Relaxed structures from a DFT study of the reaction SiHCl(g) + H* → SiH2Cl* (insertion in a surface bond) at a surface Si atom on H-covered 4H-SiC(0001)

They can include metastable forms and reference structures, such as a clean host or a free molecule. Learned potentials proposed many of the starting structures, and made any amorphous part.

A slab (C48ClH25Si49), relaxed in r2SCAN+rVV10 with the first 36 atoms held:
123
Lattice="10.6518 0 0 -5.3259 9.2247 0 0 0 27.5" pbc="T T F"
H 1.775 0 6
H 7.101 0 6
H -0.888 1.538 6
H 4.438 1.538 6
H 1.775 3.075 6
H 7.101 3.075 6
H -0.888 4.612 6
H 4.438 4.612 6
H -3.551 6.15 6
H 1.775 6.15 6
H -0.888 7.687 6
H 4.438 7.687 6
C 1.775 0 7.08
C 7.101 0 7.08
C -0.888 1.538 7.08
C 4.438 1.538 7.08
C 1.775 3.075 7.08
C 7.101 3.075 7.08
C -0.888 4.612 7.08
C 4.438 4.612 7.08
C -3.551 6.15 7.08
C 1.775 6.15 7.08
C -0.888 7.687 7.08
C 4.438 7.687 7.08
Si 3.551 0 7.707
Si 8.877 0 7.707
Si 0.888 1.538 7.707
Si 6.213 1.538 7.707
Si -1.775 3.075 7.707
Si 3.551 3.075 7.707
Si 0.888 4.612 7.707
Si 6.213 4.612 7.707
Si -1.775 6.15 7.707
Si 3.551 6.15 7.707
Si -4.438 7.687 7.707
Si 0.888 7.687 7.707
C 3.55 0 9.589
C 8.877 0 9.589
C 0.888 1.537 9.589
C 6.213 1.538 9.588
C -1.775 3.075 9.589
C 3.55 3.075 9.589
C 0.888 4.612 9.589
C 6.213 4.613 9.589
C -1.775 6.15 9.589
C 3.551 6.15 9.589
C -4.438 7.687 9.589
C 0.888 7.687 9.588
Si 0 0 10.223
Si 5.326 0 10.222
Si 2.663 1.538 10.223
Si 7.989 1.538 10.223
Si 0 3.075 10.223
Si 5.326 3.075 10.223
Si -2.663 4.612 10.223
Si 2.663 4.613 10.223
Si 0 6.15 10.223
Si 5.326 6.15 10.223
Si -2.663 7.687 10.223
Si 2.663 7.687 10.223
C 0 0 12.115
C 5.327 0 12.112
C 2.662 1.538 12.114
C 7.989 1.538 12.111
C 0 3.075 12.115
C 5.326 3.075 12.112
C -2.663 4.612 12.111
C 2.663 4.613 12.112
C 0 6.149 12.112
C 5.326 6.15 12.114
C -2.663 7.687 12.113
C 2.663 7.687 12.112
Si 3.553 0 12.735
Si 8.875 0 12.741
Si 0.887 1.538 12.74
Si 6.214 1.538 12.74
Si 3.551 3.077 12.741
Si 8.875 3.075 12.741
Si 0.888 4.613 12.742
Si 6.214 4.612 12.741
Si -1.774 6.148 12.741
Si 3.55 6.15 12.742
Si 0.888 7.686 12.742
Si 6.213 7.686 12.739
C 3.554 0 14.625
C 8.874 0.001 14.622
C 0.886 1.538 14.637
C 6.214 1.537 14.623
C -1.776 3.076 14.622
C 3.551 3.077 14.623
C 0.888 4.612 14.626
C 6.213 4.612 14.624
C -1.774 6.149 14.622
C 3.55 6.15 14.624
C 0.887 7.687 14.625
C 6.212 7.684 14.634
Si 7.1 0 15.247
Si 4.442 1.544 15.246
Si 1.78 3.081 15.249
Si 7.101 3.075 15.246
Si -0.888 4.611 15.246
Si 4.439 4.614 15.247
Si 1.775 6.15 15.247
Si -0.886 7.682 15.249
Si -3.548 9.223 15.193
Si 9.753 1.538 15.251
Si -3.545 6.142 15.251
Si 4.429 7.689 15.252
H 7.1 0.001 16.736
H 4.437 1.543 16.734
H 9.743 1.542 16.738
H 1.784 3.08 16.739
H 7.101 3.074 16.735
H -0.889 4.611 16.736
H 4.439 4.613 16.737
H -3.537 6.136 16.737
H 1.776 6.15 16.737
H -0.892 7.685 16.738
H 4.421 7.693 16.739
H -3.457 9.196 16.739
H 0.901 1.172 18.401
Si 2.07 0.206 18.58
Cl -4.437 7.766 19.117
